Relaxed point defects in Zr5RuSb2 (I4/mcm)

Each is one defect in a periodic cell, named by the atoms that it adds and removes. Nearby atoms may have rearranged, and its site needn't be the most stable one. Unless it was free, the lattice is the bulk crystal's, which may come from another functional.

One interstitial F atom (FRu8Sb16Zr40), relaxed in PBEsol with the lattice free:
65
Lattice="-0.0728 0.0737 11.0564 -0.0223 -11.0387 -0.0744 11.0387 0.0228 -0.0762" pbc="T T T"
Zr 8.796 -10.222 -0.097
Sb 7.347 -1.795 -0.059
Zr 4.758 -3.462 -0.024
Zr 10.976 -5.465 1.218
Ru 5.764 -5.473 1.29
Ru 10.972 -0.214 1.271
Zr 5.528 -0.017 1.326
Zr 2.264 -10.211 2.566
Sb 7.307 -9.219 2.576
Zr 4.669 -7.822 2.572
Sb 1.782 -7.314 2.631
Zr 7.843 -6.33 2.577
Zr 0.839 -2.327 2.636
Zr 10.193 -8.688 2.662
Zr 3.203 -4.69 2.727
Sb 9.239 -3.694 2.661
Zr 6.347 -3.207 2.729
Zr 8.744 -0.807 2.745
Sb 3.725 -1.798 2.916
Zr 5.515 -10.968 3.984
Ru 0.017 -10.795 4.012
Ru 5.298 -5.609 4.018
Zr 0.031 -5.55 4.066
Sb 3.688 -9.218 5.348
Zr 6.303 -7.74 5.296
Zr 8.743 -10.179 5.443
Zr 0.804 -8.694 5.427
Sb 9.211 -7.271 5.369
Zr 3.173 -6.325 5.432
Zr 7.81 -4.64 5.387
Sb 1.767 -3.7 5.445
Zr 10.18 -2.271 5.383
Zr 2.198 -0.781 5.387
Zr 4.685 -3.268 5.502
Sb 7.287 -1.756 5.466
Zr 10.955 -5.412 6.748
Zr 5.514 -10.968 6.756
Ru 5.71 -5.426 6.803
Ru 10.897 -0.146 6.795
Sb 3.668 -1.741 7.974
Zr 2.236 -10.158 8.085
Zr 4.636 -7.762 8.07
Zr 7.795 -6.29 8.076
Sb 7.264 -9.176 8.163
Zr 10.152 -8.64 8.161
Sb 1.75 -7.266 8.153
Sb 9.191 -3.662 8.183
Zr 6.294 -3.179 8.248
Zr 0.776 -2.264 8.164
Zr 8.683 -0.775 8.242
Zr 3.14 -4.628 8.255
Ru -0.03 -10.741 9.525
Ru 5.23 -5.534 9.542
Zr -0.021 -5.528 9.597
Zr 5.449 0.062 9.563
Zr 6.261 -7.686 10.836
Sb 3.648 -9.158 10.873
Sb 9.162 -7.247 10.897
Zr 7.791 -4.626 10.915
Zr 10.119 -2.253 10.913
Zr 2.005 -0.708 10.913
Zr 0.745 -8.64 10.955
Zr 3.118 -6.313 10.958
Sb 1.724 -3.669 10.973
F 4.161 -1.232 10.973
